Relaxed point defects in FeCo4Al (C2/m)

Each is one defect in a periodic cell, named by the atoms that it adds and removes. Nearby atoms may have rearranged, and its site needn't be the most stable one. Unless it was free, the lattice is the bulk crystal's, which may come from another functional.

One Co vacancy (Al10Co39Fe10, net moment 95.2 μB), relaxed in r2SCAN:
59
Lattice="-6.2237 -4.2927 5.3669 -2.7254 7.1546 -5.3446 1.7492 -8.5855 -5.3558" pbc="T T T"
Al -1.834 -4.282 -8.031
Al -1.83 -1.439 -8.026
Al -1.817 1.416 -8.026
Co -3.676 -2.863 -7.111
Co -0.934 -5.714 -6.188
Co -5.369 -4.307 -6.151
Co -0.944 -2.881 -6.17
Co -0.929 -0.008 -6.179
Fe -2.76 -7.124 -5.32
Fe -7.165 -5.726 -5.315
Fe -2.764 -4.321 -5.322
Fe -2.722 -1.431 -5.339
Fe -2.718 1.43 -5.347
Fe -2.709 4.303 -5.339
Co -0.036 -7.156 -4.502
Co -0.03 -4.289 -4.489
Co -4.537 -2.831 -4.498
Co -4.518 0.016 -4.501
Co -4.507 2.861 -4.511
Co -1.773 -8.579 -3.572
Co -6.204 -7.15 -3.565
Co -1.721 -5.724 -3.567
Co -6.202 -4.309 -3.569
Co -1.775 -2.875 -3.566
Co -6.237 -1.413 -3.558
Co -1.767 0.002 -3.564
Co -6.229 1.437 -3.571
Co -1.762 2.851 -3.566
Al -3.646 -4.349 -2.751
Al -3.64 -7.108 -2.743
Al -3.601 -1.426 -2.666
Al -3.604 1.439 -2.663
Al -3.58 -10.036 -2.639
Co -5.424 -8.586 -1.755
Co -0.944 -7.157 -1.773
Co -0.942 -4.292 -1.771
Co -5.423 -2.874 -1.763
Co -0.965 -1.431 -1.76
Co -0.961 1.43 -1.756
Co -5.46 -5.733 -1.738
Co -5.426 0.008 -1.745
Co -5.437 2.866 -1.747
Co -2.681 -8.561 -0.863
Co -2.686 -5.723 -0.882
Co -2.683 -2.88 -0.865
Co -7.142 -1.448 -0.83
Co -2.692 0.013 -0.833
Co -7.115 1.445 -0.789
Fe -4.459 -10.022 0.017
Fe -4.473 -7.149 0.013
Fe -4.472 -4.3 0.01
Fe -4.467 -1.44 0.012
Co -1.799 -1.431 0.843
Co -6.268 -5.729 0.894
Co -6.258 -2.871 0.88
Co -6.274 -0.03 0.871
Co -3.503 -2.866 1.773
Al -5.329 -7.134 2.723
Al -5.334 -4.294 2.719
